Relaxed crystal structures

MgBe8C3N2 (P-3m1), relaxed in r2SCAN:
{"group": "P-3m1", "cell": {"a": 3.014, "c": 12.537}, "sites": [["Mg", "1a", 0, 0, 0], ["N", "2d", "1/3", "2/3", 0.1111], ["Be", "2d", "2/3", "1/3", 0.1499], ["Be", "2d", "1/3", "2/3", 0.2508], ["C", "2d", "2/3", "1/3", 0.3003], ["Be", "2c", 0, 0, 0.3501], ["Be", "2d", "2/3", "1/3", 0.4503], ["C", "1b", 0, 0, 0.5]]}

Li2Be8C3N2 (R-3m), relaxed in r2SCAN:
{"group": "R-3m", "cell": {"a": 3.043, "c": 38.549}, "sites": [["C", "3a", 0, 0, 0], ["Be", "6c", 0, 0, 0.3495], ["Be", "6c", 0, 0, 0.0486], ["C", "6c", 0, 0, 0.3981], ["Be", "6c", 0, 0, 0.2524], ["Be", "6c", 0, 0, 0.4469], ["N", "6c", 0, 0, 0.207], ["Li", "6c", 0, 0, 0.1492]]}

ScBe4C2N (R3m), relaxed in r2SCAN:
{"group": "R3m", "cell": {"a": 3.088, "c": 23.087}, "sites": [["Sc", "3a", 0, 0, 0], ["N", "3a", 0, 0, 0.734], ["Be", "3a", 0, 0, 0.4227], ["Be", "3a", 0, 0, 0.8102], ["C", "3a", 0, 0, 0.5023], ["Be", "3a", 0, 0, 0.1973], ["Be", "3a", 0, 0, 0.585], ["C", "3a", 0, 0, 0.2766]]}

Be9C3N2 (I-4m2), relaxed in r2SCAN:
{"group": "I-4m2", "cell": {"a": 2.999, "c": 21.13}, "sites": [["C", "2a", 0, 0, 0], ["C", "4e", 0, 0, 0.3976], ["N", "4e", 0, 0, 0.1974], ["Be", "4f", 0, 0.5, 0.0499], ["Be", "4f", 0, 0.5, 0.9475], ["Be", "4f", 0, 0.5, 0.1494], ["Be", "4f", 0, 0.5, 0.8418], ["Be", "2c", 0, 0.5, 0.25]]}

CaBe8C3N2 (P-3m1), relaxed in r2SCAN:
{"group": "P-3m1", "cell": {"a": 3.064, "c": 13.019}, "sites": [["Ca", "1a", 0, 0, 0], ["N", "2d", "1/3", "2/3", 0.1272], ["Be", "2d", "2/3", "1/3", 0.1647], ["Be", "2d", "1/3", "2/3", 0.2606], ["C", "2d", "2/3", "1/3", 0.3085], ["Be", "2c", 0, 0, 0.3564], ["Be", "2d", "2/3", "1/3", 0.4521], ["C", "1b", 0, 0, 0.5]]}

Be4AlC2N (P3m1), relaxed in r2SCAN:
{"group": "P3m1", "cell": {"a": 3.053, "c": 7.627}, "sites": [["N", "1a", 0, 0, 0], ["Be", "1b", "1/3", "2/3", 0.0473], ["Be", "1a", 0, 0, 0.2202], ["C", "1b", "1/3", "2/3", 0.3058], ["Be", "1c", "2/3", "1/3", 0.3821], ["Be", "1b", "1/3", "2/3", 0.5463], ["C", "1c", "2/3", "1/3", 0.6338], ["Al", "1a", 0, 0, 0.7614]]}

MgBe10C4N2 (R-3m), relaxed in r2SCANh:
{"group": "R-3m", "cell": {"a": 3.016, "c": 45.009}, "sites": [["Mg", "3a", 0, 0, 0], ["N", "6c", 0, 0, 0.3025], ["Be", "6c", 0, 0, 0.3749], ["Be", "6c", 0, 0, 0.2637], ["C", "6c", 0, 0, 0.4167], ["Be", "6c", 0, 0, 0.0972], ["Be", "6c", 0, 0, 0.4584], ["C", "6c", 0, 0, 0.1389], ["Be", "6c", 0, 0, 0.1806]]}

MgBe10C4N2 (R-3m), relaxed in r2SCAN:
{"group": "R-3m", "cell": {"a": 3.022, "c": 90.172}, "sites": [["Mg", "6c", 0, 0, 0.0278], ["N", "6c", 0, 0, 0.321], ["N", "6c", 0, 0, 0.3766], ["C", "6c", 0, 0, 0.2638], ["C", "6c", 0, 0, 0.0973], ["C", "6c", 0, 0, 0.4584], ["C", "6c", 0, 0, 0.1805], ["Be", "6c", 0, 0, 0.3403], ["Be", "6c", 0, 0, 0.2847], ["Be", "6c", 0, 0, 0.396], ["Be", "6c", 0, 0, 0.0765], ["Be", "6c", 0, 0, 0.243], ["Be", "6c", 0, 0, 0.4375], ["Be", "6c", 0, 0, 0.1181], ["Be", "6c", 0, 0, 0.2014], ["Be", "6c", 0, 0, 0.4792], ["Be", "6c", 0, 0, 0.1597]]}

MgBe10C4N2 (P-4m2), relaxed in r2SCAN:
{"group": "P-4m2", "cell": {"a": 3.044, "c": 13.378}, "sites": [["Mg", "1a", 0, 0, 0], ["N", "2g", 0, 0.5, 0.1096], ["Be", "2e", 0, 0, 0.1815], ["Be", "2f", 0.5, 0.5, 0.1717], ["C", "2g", 0, 0.5, 0.7423], ["Be", "2e", 0, 0, 0.3396], ["Be", "2f", 0.5, 0.5, 0.3372], ["C", "2g", 0, 0.5, 0.4193], ["Be", "1c", 0.5, 0.5, 0.5], ["Be", "1d", 0, 0, 0.5]]}
